Relaxed structures: R-3 MgTiO3(01-12) on P31c Si3N4(10-10)

3 cells of MgTiO3(01-12) on 2 of Si3N4(10-10), with [01-1-1] along [0001]; the film is strained by +3.1% and +2.3% in the plane and −2.0% along its normal. The learned potential PET-MAD placed the film on the substrate, for up to three pairs of terminations. DFT then relaxed up to 6 Å on each side of the interface, with the rest of the substrate held and the rest of the film rigid, and the same atoms of each slab alone.

The interface (30 Mg, 96 N, 90 O, 72 Si and 30 Ti atoms), relaxed in r2SCAN+rVV10:
318
Lattice="5.6136 0 0 0 15.4883 0 0 0 50.4" pbc="T T F"
Si 5.57 0.753 6.57
Si 5.57 8.497 6.57
N 1.598 1.053 6.712
N 1.598 8.797 6.712
N 2.188 3.832 6.847
N 2.188 11.576 6.847
N 4.275 1.631 7.042
N 4.275 9.376 7.042
N 0.08 6.882 7.062
N 0.08 14.626 7.062
Si 2.639 2.337 7.194
Si 2.639 10.081 7.194
N 2.951 6.314 7.419
N 2.951 14.058 7.419
Si 1.681 7.311 7.672
Si 1.681 15.055 7.672
Si 2.659 4.718 8.162
Si 4.455 6.425 8.181
Si 2.659 12.462 8.162
Si 4.455 14.169 8.181
Si 4.406 1.581 8.86
N 4.346 4.861 8.857
Si 4.406 9.325 8.86
N 4.346 12.605 8.857
N 2.893 2.305 9.011
N 2.893 10.049 9.011
N 0.167 2.429 9.349
N 1.585 7.73 9.342
N 0.167 10.174 9.349
N 1.585 15.474 9.342
N 4.462 7.704 9.356
N 4.462 15.448 9.356
N 1.467 4.974 9.475
N 1.467 12.718 9.475
Si 5.582 4.106 9.787
Si 5.582 11.85 9.787
Si 1.6 1.611 9.873
Si 1.6 9.356 9.873
Si 1.617 6.413 10.426
Si 1.617 14.157 10.426
Si 4.442 7.4 11.028
Si 4.442 15.145 11.028
N 0.223 6.506 11.447
N 3.018 6.502 11.424
N 0.223 14.25 11.447
N 3.018 14.246 11.424
N 5.298 3.872 11.519
N 5.298 11.616 11.519
N 1.53 1.687 11.594
N 1.53 9.431 11.594
N 4.337 1.158 11.9
N 4.337 8.902 11.9
Si 5.612 2.301 12.17
Si 5.612 10.045 12.17
Si 5.612 5.221 12.554
Si 5.612 12.966 12.554
Si 2.806 1.349 12.72
Si 2.806 9.093 12.72
Si 2.806 6.173 13.104
Si 2.806 13.917 13.104
N 1.53 5.03 13.374
N 1.53 12.774 13.374
N 4.337 5.559 13.679
N 4.337 13.303 13.679
N 2.491 0 13.755
N 2.491 7.744 13.755
N 3.025 2.628 13.877
N 0.218 2.664 13.856
N 0.218 10.409 13.856
N 3.025 10.372 13.877
Si 1.64 3.558 14.291
Si 1.64 11.303 14.291
Si 4.447 2.557 14.869
Si 4.447 10.301 14.869
Si 2.806 0.222 15.441
Si 4.447 5.501 15.412
Si 2.806 7.966 15.441
Si 4.447 13.245 15.412
N 4.337 1.028 15.685
N 4.337 8.772 15.685
N 1.644 3.872 15.99
N 4.45 3.872 15.99
N 0.218 6.324 16.011
N 3.025 6.324 15.969
N 1.644 11.616 15.99
N 4.45 11.616 15.99
N 0.218 14.068 16.011
N 3.025 14.068 15.969
N 1.53 1.028 16.295
N 1.53 8.772 16.295
Si 5.612 0.222 16.54
Si 5.612 7.966 16.54
Si 1.64 5.501 16.568
Si 1.64 13.245 16.568
Si 1.64 2.557 17.112
Si 1.64 10.301 17.112
Si 4.447 3.558 17.69
Si 4.447 11.303 17.69
N 0.218 2.628 18.103
N 3.025 2.664 18.124
N 0.218 10.372 18.103
N 3.025 10.409 18.124
N 5.298 0 18.226
N 5.298 7.744 18.226
N 1.53 5.559 18.301
N 1.53 13.303 18.301
N 4.337 5.03 18.606
N 4.337 12.774 18.606
Si 5.612 6.173 18.877
Si 5.612 13.917 18.877
Si 5.612 1.349 19.261
Si 5.612 9.093 19.261
Si 2.806 5.221 19.426
Si 2.806 12.966 19.426
Si 2.806 2.301 19.81
Si 2.806 10.045 19.81
N 1.53 1.158 20.081
N 1.53 8.902 20.081
N 4.348 1.72 20.384
N 4.319 9.397 20.357
N 2.525 3.885 20.508
N 2.479 11.623 20.451
N 0.24 14.268 20.543
N 3.03 14.272 20.531
N 0.229 6.503 20.576
N 3.052 6.471 20.631
Si 1.654 7.413 20.995
Si 1.647 15.171 20.989
Si 4.447 14.199 21.504
Si 4.484 6.404 21.644
Si 4.462 1.689 22.117
Si 4.444 9.369 22.08
Si 2.798 11.861 22.13
Si 2.83 4.12 22.226
N 4.31 12.703 22.34
N 0.214 10.257 22.543
N 4.494 0.03 22.592
N 4.373 4.915 22.587
N 3.031 10.207 22.612
N 3.016 2.455 22.696
N 1.646 7.766 22.675
N 4.495 7.758 22.722
N 1.655 15.459 22.684
N 0.219 2.503 22.78
N 1.521 12.631 23.025
Si 1.595 9.432 23.126
Si 1.626 1.607 23.242
N 1.612 4.926 23.208
Si 5.561 11.855 23.192
Si 0.049 4.093 23.522
Si 1.689 6.544 23.916
Si 1.597 14.136 23.864
Si 4.558 15.156 24.247
Si 4.547 7.497 24.45
N 1.506 9.61 24.848
N 5.037 11.635 24.764
N 3.038 14.396 24.837
N 0.254 6.504 24.863
N 0.251 14.33 24.907
N 1.483 1.454 24.987
N 2.931 7.133 25.017
N 4.203 1.117 25.128
N 5.488 3.668 25.257
N 4.489 8.987 25.353
Si 0.006 10.28 25.488
Si 2.705 0.455 25.619
Si 2.791 8.827 25.641
Si 5.585 1.984 25.674
Mg 4.469 13.092 25.923
Ti 0.436 5.233 26.357
O 0.167 10.686 27.099
O 2.474 0.131 27.208
O 5.551 1.211 27.208
O 2.012 5.276 27.165
O 2.459 9.051 27.209
O 4.927 6.057 27.478
Mg 3.106 6.882 27.711
Ti 0.64 14.864 27.818
O 4.749 13.646 27.902
Mg 3.203 1.78 28.048
Ti 0.582 9.121 28.133
O 1.579 13.25 28.318
O 4.415 3.262 28.446
O 1.66 2.769 28.488
O 4.622 8.44 28.543
O 1.466 7.59 28.747
Mg 2.74 4.359 29.043
Ti 0.217 12.089 29.036
Ti 0.104 2.18 29.063
Mg 3.226 14.399 29.058
Mg 3.166 9.576 29.204
Ti 0.037 6.475 29.285
O 0.846 0.049 29.411
O 1.094 10.322 29.48
O 4.031 11.372 29.499
O 3.852 0.815 29.603
O 0.918 5.044 29.719
O 3.696 6.087 29.656
O 0.157 12.773 30.709
O 0.02 2.385 30.927
O 5.561 7.48 30.949
O 2.968 13.665 30.923
O 2.902 3.32 31.009
O 2.895 8.582 31.004
Ti 3.688 1.671 31.276
Ti 3.635 6.843 31.337
Mg 0.876 9.307 31.305
Ti 3.711 11.986 31.278
Mg 0.932 14.644 31.282
Mg 0.854 4.196 31.43
O 2.297 11.024 31.945
O 2.273 0.621 31.988
O 4.871 0.046 32.122
O 4.839 5.243 32.146
O 2.268 5.829 32.073
O 4.88 10.432 32.061
Mg 0.638 1.663 32.787
Ti 3.455 4.23 32.791
Mg 0.638 6.825 32.787
Ti 3.455 9.393 32.791
Mg 0.638 11.988 32.787
Ti 3.455 14.556 32.791
O 4.208 2.539 33.105
O 4.208 7.702 33.105
O 4.208 12.865 33.105
O 1.454 3.525 33.193
O 1.454 8.688 33.193
O 1.454 13.851 33.193
O 3.288 4.938 34.515
O 3.288 10.101 34.515
O 3.288 15.263 34.515
O 0.536 0.763 34.604
O 0.536 5.926 34.604
O 0.536 11.089 34.604
Mg 4.104 1.637 34.922
Ti 1.287 4.232 34.916
Mg 4.104 6.8 34.922
Ti 1.287 9.395 34.916
Mg 4.104 11.963 34.922
Ti 1.287 14.558 34.916
O 5.489 3.214 35.607
O 5.489 8.377 35.607
O 5.489 13.54 35.607
O 2.458 2.668 35.72
O 2.458 7.831 35.72
O 2.458 12.994 35.72
Ti 1.047 1.649 36.41
Mg 3.843 4.244 36.406
Ti 1.047 6.812 36.41
Mg 3.843 9.407 36.406
Ti 1.047 11.975 36.41
Mg 3.843 14.57 36.406
O 1.8 5.12 36.724
O 1.8 10.283 36.724
O 1.8 15.446 36.724
O 4.659 0.944 36.812
O 4.659 6.107 36.812
O 4.659 11.269 36.812
O 0.88 2.357 38.134
O 0.88 7.519 38.134
O 0.88 12.682 38.134
O 3.741 3.345 38.223
O 3.741 8.507 38.223
O 3.741 13.67 38.223
Ti 4.492 1.651 38.535
Mg 1.695 4.219 38.54
Ti 4.492 6.813 38.535
Mg 1.695 9.381 38.54
Ti 4.492 11.976 38.535
Mg 1.695 14.544 38.54
O 3.08 0.633 39.226
O 3.08 5.795 39.226
O 3.08 10.958 39.226
O 0.066 0.071 39.317
O 0.066 5.233 39.317
O 0.066 10.396 39.317
Mg 1.425 1.647 39.998
Ti 4.274 4.236 40.02
Mg 1.425 6.81 39.998
Ti 4.274 9.399 40.02
Mg 1.425 11.973 39.998
Ti 4.274 14.562 40.02
O 5.022 2.525 40.344
O 5.022 7.688 40.344
O 5.022 12.851 40.344
O 2.272 3.49 40.46
O 2.272 8.653 40.46
O 2.272 13.816 40.46
O 4.134 4.948 41.705
O 4.134 10.111 41.705
O 4.134 15.274 41.705
O 1.426 0.745 41.789
O 1.426 5.908 41.789
O 1.426 11.071 41.789
Mg 4.791 1.701 42.2
Ti 2.157 4.088 42.215
Mg 4.791 6.863 42.2
Ti 2.157 9.251 42.215
Mg 4.791 12.026 42.2
Ti 2.157 14.414 42.215
O 0.656 3.244 42.918
O 0.656 8.407 42.918
O 0.656 13.569 42.918
O 3.26 2.736 43.061
O 3.26 7.898 43.061
O 3.26 13.061 43.061
Ti 1.663 1.418 43.482
Ti 1.663 6.581 43.482
Ti 1.663 11.744 43.482
Mg 4.633 4.365 43.588
Mg 4.633 9.527 43.588
Mg 4.633 14.69 43.588
O 2.719 0.022 43.903
O 2.719 5.184 43.903
O 2.719 10.347 43.903
O 0.011 0.887 43.983
O 0.011 6.05 43.983
O 0.011 11.213 43.983

The strained slab of R-3 MgTiO3(01-12) alone (30 Mg, 90 O and 30 Ti atoms), relaxed in r2SCAN+rVV10:
150
Lattice="5.6136 0 0 0 15.4883 0 0 0 30.24" pbc="T T F"
O 2.395 4.964 6.803
O 2.395 10.126 6.803
O 2.395 15.289 6.803
O 5.297 0.686 6.878
O 5.297 5.849 6.878
O 5.297 11.012 6.879
Mg 3.379 1.494 7.193
Mg 3.379 6.657 7.193
Mg 3.379 11.82 7.193
Ti 0.735 4.446 7.305
Ti 0.736 9.609 7.305
Ti 0.736 14.771 7.305
O 4.758 3.139 7.715
O 4.758 8.302 7.715
O 4.758 13.464 7.715
O 1.746 2.617 7.87
O 1.746 7.78 7.87
O 1.746 12.943 7.87
Ti 0.242 1.777 8.559
Mg 3.23 4.163 8.578
Ti 0.242 6.94 8.559
Mg 3.23 9.326 8.578
Ti 0.242 12.102 8.559
Mg 3.23 14.489 8.578
O 0.97 5.12 8.999
O 0.97 10.283 8.999
O 0.97 15.446 8.999
O 3.877 0.907 9.075
O 3.877 6.07 9.075
O 3.877 11.232 9.075
O 0.124 2.371 10.319
O 0.123 7.534 10.319
O 0.123 12.696 10.319
O 2.995 3.339 10.431
O 2.995 8.502 10.431
O 2.995 13.665 10.431
Ti 3.737 1.63 10.76
Mg 0.964 4.214 10.785
Ti 3.737 6.793 10.76
Mg 0.964 9.377 10.785
Ti 3.737 11.956 10.76
Mg 0.964 14.54 10.785
O 2.332 0.634 11.463
O 2.332 5.796 11.463
O 2.332 10.959 11.463
O 4.924 0.068 11.568
O 4.924 5.231 11.568
O 4.924 10.394 11.568
Mg 0.705 1.645 12.241
Ti 3.523 4.213 12.246
Mg 0.705 6.808 12.241
Ti 3.523 9.375 12.246
Mg 0.705 11.97 12.241
Ti 3.523 14.538 12.246
O 4.276 2.521 12.559
O 1.521 3.508 12.647
O 4.276 7.684 12.559
O 1.521 8.67 12.647
O 4.276 12.847 12.559
O 1.521 13.833 12.647
O 3.356 4.92 13.97
O 3.356 10.083 13.97
O 3.356 15.246 13.97
O 0.604 0.746 14.059
O 0.604 5.908 14.059
O 0.604 11.071 14.059
Mg 4.171 1.619 14.376
Ti 1.355 4.214 14.37
Mg 4.171 6.782 14.376
Ti 1.355 9.377 14.37
Mg 4.171 11.945 14.376
Ti 1.355 14.54 14.37
O 5.556 3.196 15.061
O 5.556 8.359 15.061
O 5.556 13.522 15.061
O 2.525 2.651 15.174
O 2.525 7.813 15.174
O 2.525 12.976 15.174
Ti 1.114 1.631 15.865
Mg 3.911 4.226 15.86
Ti 1.114 6.794 15.865
Mg 3.911 9.389 15.86
Ti 1.114 11.957 15.865
Mg 3.911 14.552 15.86
O 1.867 5.103 16.178
O 1.867 10.265 16.178
O 1.867 15.428 16.178
O 4.726 0.926 16.266
O 4.726 6.089 16.266
O 4.726 11.252 16.266
O 0.947 2.339 17.588
O 0.947 7.502 17.588
O 0.947 12.664 17.588
O 3.809 3.327 17.678
O 3.809 8.49 17.678
O 3.809 13.652 17.678
Ti 4.56 1.633 17.989
Mg 1.763 4.201 17.995
Ti 4.56 6.796 17.989
Mg 1.763 9.364 17.995
Ti 4.56 11.958 17.989
Mg 1.763 14.526 17.995
O 3.148 0.615 18.68
O 3.148 5.778 18.68
O 3.148 10.941 18.68
O 0.134 0.053 18.772
O 0.134 5.216 18.772
O 0.134 10.379 18.772
Mg 1.492 1.629 19.453
Ti 4.342 4.218 19.474
Mg 1.492 6.792 19.453
Ti 4.342 9.381 19.474
Mg 1.492 11.955 19.453
Ti 4.342 14.544 19.474
O 5.089 2.508 19.799
O 5.089 7.671 19.799
O 5.089 12.833 19.799
O 2.339 3.473 19.914
O 2.339 8.635 19.914
O 2.339 13.798 19.914
O 1.494 0.728 21.243
O 4.202 4.93 21.159
O 1.494 5.89 21.243
O 4.202 10.093 21.159
O 1.494 11.053 21.243
O 4.202 15.256 21.159
Mg 4.858 1.683 21.654
Ti 2.225 4.07 21.669
Mg 4.858 6.846 21.654
Ti 2.225 9.233 21.669
Mg 4.858 12.008 21.654
Ti 2.225 14.396 21.669
O 0.723 3.226 22.373
O 0.723 8.389 22.373
O 0.723 13.552 22.373
O 3.327 2.718 22.516
O 3.327 7.881 22.516
O 3.327 13.044 22.516
Ti 1.73 1.401 22.936
Ti 1.73 6.564 22.936
Ti 1.73 11.726 22.936
Mg 4.701 4.347 23.042
Mg 4.701 9.51 23.042
Mg 4.701 14.673 23.042
O 2.787 0.004 23.357
O 0.079 0.869 23.438
O 2.787 5.167 23.357
O 0.079 6.032 23.438
O 2.787 10.329 23.357
O 0.079 11.195 23.438

The interface (30 Mg, 96 N, 90 O, 72 Si and 30 Ti atoms), relaxed in r2SCAN+rVV10:
318
Lattice="5.6136 0 0 0 15.4883 0 0 0 51.84" pbc="T T F"
N 0.843 6.242 6.746
N 0.843 13.987 6.746
N 1.518 1.291 6.929
N 1.518 9.035 6.929
N 2.784 3.973 7.327
N 2.784 11.717 7.327
Si 0.678 0.008 7.437
Si 0.678 7.752 7.437
Si 1.839 5.329 7.629
Si 1.839 13.073 7.629
Si 1.753 2.566 7.938
Si 1.753 10.31 7.938
Si 4.159 3.574 8.596
Si 4.159 11.318 8.596
N 0.137 2.799 8.834
N 0.137 10.543 8.834
N 5.445 0 8.979
N 5.445 7.744 8.979
N 3.015 2.407 9.136
N 3.015 10.151 9.136
N 1.544 5.553 9.303
N 1.544 13.297 9.303
N 4.273 5.07 9.501
N 4.273 12.814 9.501
Si 5.596 6.179 9.757
Si 5.596 13.924 9.757
Si 5.58 1.431 10.024
Si 5.58 9.175 10.024
Si 2.796 5.232 10.419
Si 2.796 12.976 10.419
Si 2.785 2.238 10.786
Si 2.785 9.982 10.786
N 1.443 1.181 10.998
N 1.443 8.926 10.998
N 4.348 1.651 11.285
N 4.348 9.395 11.285
N 2.494 3.848 11.39
N 0.181 6.541 11.444
N 2.494 11.592 11.39
N 0.181 14.285 11.444
N 2.994 6.516 11.539
N 2.994 14.26 11.539
Si 1.587 7.454 11.9
Si 1.587 15.198 11.9
Si 4.447 6.429 12.486
Si 4.447 14.173 12.486
Si 4.447 1.629 13.029
Si 4.447 9.373 13.029
Si 2.806 4.094 13.058
Si 2.806 11.838 13.058
N 4.337 4.9 13.302
N 4.337 12.644 13.302
N 1.644 0 13.607
N 4.45 0 13.607
N 0.218 2.452 13.628
N 3.025 2.452 13.586
N 1.644 7.744 13.607
N 4.45 7.744 13.607
N 0.218 10.196 13.628
N 3.025 10.196 13.586
N 1.53 4.9 13.912
N 1.53 12.644 13.912
Si 1.64 1.629 14.185
Si 5.612 4.094 14.157
Si 1.64 9.373 14.185
Si 5.612 11.838 14.157
Si 1.64 6.429 14.729
Si 1.64 14.173 14.729
Si 4.447 7.431 15.307
Si 4.447 15.175 15.307
N 0.218 6.5 15.72
N 3.025 6.536 15.741
N 0.218 14.244 15.72
N 3.025 14.281 15.741
N 5.298 3.872 15.843
N 5.298 11.616 15.843
N 1.53 1.687 15.918
N 1.53 9.431 15.918
N 4.337 1.158 16.223
N 4.337 8.902 16.223
Si 5.612 2.301 16.494
Si 5.612 10.045 16.494
Si 5.612 5.221 16.878
Si 5.612 12.966 16.878
Si 2.806 1.349 17.043
Si 2.806 9.093 17.043
Si 2.806 6.173 17.427
Si 2.806 13.917 17.427
N 1.53 5.03 17.698
N 1.53 12.774 17.698
N 4.337 5.559 18.003
N 4.337 13.303 18.003
N 2.491 0 18.078
N 2.491 7.744 18.078
N 3.025 2.628 18.201
N 0.218 2.664 18.18
N 0.218 10.409 18.18
N 3.025 10.372 18.201
Si 1.64 3.558 18.614
Si 1.64 11.303 18.614
Si 4.447 2.557 19.192
Si 4.447 10.301 19.192
Si 4.447 5.501 19.736
Si 4.447 13.245 19.736
Si 2.806 0.222 19.764
Si 2.806 7.966 19.764
N 4.337 1.028 20.009
N 4.337 8.772 20.009
N 1.644 3.872 20.314
N 4.45 3.872 20.314
N 0.218 6.324 20.335
N 3.025 6.324 20.293
N 1.644 11.616 20.314
N 4.45 11.616 20.314
N 0.218 14.068 20.335
N 3.025 14.068 20.293
N 1.53 1.028 20.619
N 1.53 8.772 20.619
Si 5.612 0.222 20.863
Si 1.64 5.501 20.892
Si 5.612 7.966 20.863
Si 1.64 13.245 20.892
Si 1.677 2.56 21.404
Si 1.599 10.303 21.472
Si 4.495 3.565 22.002
Si 4.387 11.302 22.026
N 0.256 2.614 22.374
N 3.056 2.662 22.426
N 0.162 10.388 22.466
N 2.966 10.447 22.511
N 5.283 15.461 22.522
N 1.474 5.452 22.622
N 5.327 7.771 22.599
N 1.556 13.371 22.597
N 4.383 4.991 22.946
N 4.271 12.813 22.907
Si 5.6 13.869 23.109
Si 0.011 6.199 23.278
Si 0.056 1.33 23.462
Si 2.797 5.088 23.689
Si 5.54 9.14 23.707
Si 2.787 13.111 23.787
Si 2.839 2.26 24.097
Si 2.74 10.207 24.238
N 1.541 1.123 24.355
N 3.011 6.519 24.526
N 1.491 9.023 24.495
N 4.418 1.64 24.578
N 2.555 3.767 24.831
N 2.366 11.815 24.8
N 0.249 14.054 24.771
N 4.27 9.587 24.866
N 0.226 6.714 25.034
N 3.026 14.412 25.107
Si 1.837 7.514 25.247
Si 1.443 15.173 25.309
Si 4.215 6.463 25.766
Si 4.604 14.042 25.933
Si 4.755 1.407 26.197
Si 3.03 3.88 26.537
Si 2.641 11.975 26.503
N 0.171 0.105 26.642
N 4.266 5.037 26.597
N 3.171 7.688 26.613
Si 3.822 9.343 26.624
N 4.293 12.62 26.768
N 3.634 2.234 27.042
N 2.543 10.372 26.963
O 1.778 3.975 27.537
O 1.954 12.918 27.716
Mg 0.226 5.015 27.924
O 4.849 9.225 27.888
Mg 1.085 10.03 28.45
O 1.664 8.158 28.728
Ti 3.846 12.66 28.689
O 4.535 14.363 28.688
Ti 3.254 7.416 28.794
Mg 0.744 15.279 28.785
O 4.65 3.807 28.852
Ti 3.758 2.284 29.034
O 5.011 6.341 29.283
O 5.253 11.609 29.385
O 2.495 0.708 29.458
O 5.191 1.294 29.553
O 2.536 5.91 29.594
O 2.683 11.132 29.624
Ti 4.007 4.962 30.267
Mg 0.694 7.444 30.284
Ti 4.118 10.18 30.301
Mg 1.212 12.532 30.284
Ti 3.859 15.139 30.305
Mg 1.058 2.438 30.423
O 3.581 8.399 30.473
O 3.052 13.512 30.543
O 2.99 3.157 30.567
O 0.39 9.46 30.708
O 0.358 14.454 30.709
O 0.275 4.188 30.866
O 4.102 0.429 31.995
O 4.103 5.648 32.01
O 4.137 10.817 32.008
O 1.249 1.417 32.122
O 1.228 6.658 32.087
O 1.279 11.773 32.139
Mg 3.254 7.497 32.349
Mg 3.266 2.317 32.442
Ti 0.535 10.064 32.435
Mg 3.256 12.645 32.435
Ti 0.479 15.212 32.403
Ti 0.506 4.928 32.462
O 1.912 3.896 33.138
O 1.947 9.059 33.096
O 1.895 14.228 33.12
O 4.947 8.508 33.207
O 4.917 13.646 33.216
O 4.913 3.318 33.252
Ti 0.717 2.321 33.92
Mg 3.535 4.916 33.916
Ti 0.717 7.484 33.92
Mg 3.535 10.079 33.916
Ti 0.717 12.646 33.92
Mg 3.535 15.241 33.916
O 5.578 0.629 34.234
O 5.578 5.792 34.234
O 5.578 10.955 34.234
O 2.719 1.616 34.322
O 2.719 6.779 34.322
O 2.719 11.941 34.322
O 0.884 3.028 35.644
O 0.884 8.191 35.644
O 0.884 13.354 35.644
O 3.636 4.016 35.733
O 3.636 9.179 35.733
O 3.636 14.342 35.733
Ti 2.885 2.322 36.045
Ti 2.885 7.485 36.045
Ti 2.885 12.648 36.045
Mg 0.069 4.89 36.05
Mg 0.069 10.053 36.05
Mg 0.069 15.216 36.05
O 4.297 1.305 36.736
O 4.297 6.467 36.736
O 4.297 11.63 36.736
O 1.715 0.759 36.849
O 1.715 5.922 36.849
O 1.715 11.084 36.849
Mg 0.329 2.334 37.535
Ti 3.126 4.902 37.539
Mg 0.329 7.497 37.535
Ti 3.126 10.065 37.539
Mg 0.329 12.66 37.535
Ti 3.126 15.228 37.539
O 2.373 3.211 37.853
O 5.127 4.197 37.941
O 2.373 8.374 37.853
O 5.127 9.36 37.941
O 2.373 13.536 37.853
O 5.127 14.523 37.941
O 3.293 0.447 39.263
O 3.293 5.61 39.263
O 3.293 10.773 39.263
O 0.431 1.435 39.352
O 0.431 6.598 39.352
O 0.431 11.761 39.352
Mg 2.477 2.309 39.669
Ti 5.294 4.904 39.664
Mg 2.477 7.472 39.669
Ti 5.294 10.067 39.664
Mg 2.477 12.635 39.669
Ti 5.294 15.229 39.664
O 4.106 3.324 40.446
O 1.092 3.886 40.355
O 4.106 8.487 40.446
O 1.092 9.049 40.355
O 4.106 13.649 40.446
O 1.092 14.212 40.355
Ti 5.512 2.326 41.149
Mg 2.748 4.9 41.127
Ti 5.512 7.489 41.149
Mg 2.748 10.063 41.127
Ti 5.512 12.652 41.149
Mg 2.748 15.226 41.127
O 4.764 0.616 41.473
O 4.764 5.779 41.473
O 4.764 10.942 41.473
O 1.901 1.581 41.589
O 1.901 6.744 41.589
O 1.901 11.906 41.589
O 0.038 3.038 42.834
O 0.038 8.201 42.834
O 0.038 13.364 42.834
O 2.746 3.999 42.917
O 2.746 9.161 42.917
O 2.746 14.324 42.917
Ti 2.015 2.179 43.344
Mg 4.995 4.954 43.329
Ti 2.015 7.341 43.344
Mg 4.995 10.117 43.329
Ti 2.015 12.504 43.344
Mg 4.995 15.279 43.329
O 3.517 1.334 44.047
O 3.517 6.497 44.047
O 3.517 11.66 44.047
O 0.913 0.826 44.19
O 0.913 5.989 44.19
O 0.913 11.152 44.19
Ti 2.51 4.672 44.61
Ti 2.51 9.834 44.61
Ti 2.51 14.997 44.61
Mg 5.153 2.455 44.717
Mg 5.153 7.618 44.717
Mg 5.153 12.781 44.717
O 1.453 3.275 45.032
O 1.453 8.438 45.032
O 1.453 13.6 45.032
O 4.161 4.14 45.112
O 4.161 9.303 45.112
O 4.161 14.466 45.112
